Relaxed crystal structures

AgCrTe2 (R3m), relaxed in r2SCAN+rVV10:
{"group": "R3m", "cell": {"a": 4.056, "c": 21.766}, "sites": [["Ag", "3a", 0, 0, 0], ["Cr", "3a", 0, 0, 0.1455], ["Te", "3a", 0, 0, 0.4092], ["Te", "3a", 0, 0, 0.877]]}

KCrTe2 (P-3m1), relaxed in r2SCAN+rVV10:
{"group": "P-3m1", "cell": {"a": 4.113, "c": 7.959}, "sites": [["Cr", "1a", 0, 0, 0], ["K", "1b", 0, 0, 0.5], ["Te", "2d", "1/3", "2/3", 0.1821]]}

KTiTe2 (R3m), relaxed in r2SCAN+rVV10:
{"group": "R3m", "cell": {"a": 3.958, "c": 25.653}, "sites": [["Ti", "3a", 0, 0, 0], ["K", "3a", 0, 0, 0.8328], ["Te", "3a", 0, 0, 0.3997], ["Te", "3a", 0, 0, 0.2667]]}

LiTiTe2 (R3m), relaxed in r2SCAN+rVV10:
{"group": "R3m", "cell": {"a": 3.849, "c": 21.792}, "sites": [["Ti", "3a", 0, 0, 0], ["Li", "3a", 0, 0, 0.836], ["Te", "3a", 0, 0, 0.4136], ["Te", "3a", 0, 0, 0.2535]]}

TlTiTe2 (R3m), relaxed in r2SCAN+rVV10:
{"group": "R3m", "cell": {"a": 3.893, "c": 25.787}, "sites": [["Ti", "3a", 0, 0, 0], ["Tl", "3a", 0, 0, 0.835], ["Te", "3a", 0, 0, 0.3994], ["Te", "3a", 0, 0, 0.2666]]}

RbTiTe2 (R3m), relaxed in r2SCAN+rVV10:
{"group": "R3m", "cell": {"a": 3.977, "c": 26.617}, "sites": [["Ti", "3a", 0, 0, 0], ["Rb", "3a", 0, 0, 0.8327], ["Te", "3a", 0, 0, 0.3971], ["Te", "3a", 0, 0, 0.2693]]}

KZrTe2 (R3m), relaxed in r2SCAN+rVV10:
{"group": "R3m", "cell": {"a": 4.059, "c": 25.912}, "sites": [["Zr", "3a", 0, 0, 0], ["K", "3a", 0, 0, 0.8325], ["Te", "3a", 0, 0, 0.4029], ["Te", "3a", 0, 0, 0.2635]]}

KVTe2 (P-3m1), relaxed in r2SCAN+rVV10:
{"group": "P-3m1", "cell": {"a": 4.077, "c": 8.102}, "sites": [["K", "1a", 0, 0, 0], ["V", "1b", 0, 0, 0.5], ["Te", "2d", "1/3", "2/3", 0.3126]]}

MgScTe2 (R3m), relaxed in r2SCAN:
{"group": "R3m", "cell": {"a": 4.074, "c": 21.818}, "sites": [["Sc", "3a", 0, 0, 0], ["Mg", "3a", 0, 0, 0.8348], ["Te", "3a", 0, 0, 0.4211], ["Te", "3a", 0, 0, 0.2489]]}

KTiTe2 (P-6m2), relaxed in r2SCAN:
{"group": "P-6m2", "cell": {"a": 3.977, "c": 8.641}, "sites": [["Ti", "1a", 0, 0, 0], ["K", "1b", 0, 0, 0.5], ["Te", "2h", "1/3", "2/3", 0.1977]]}
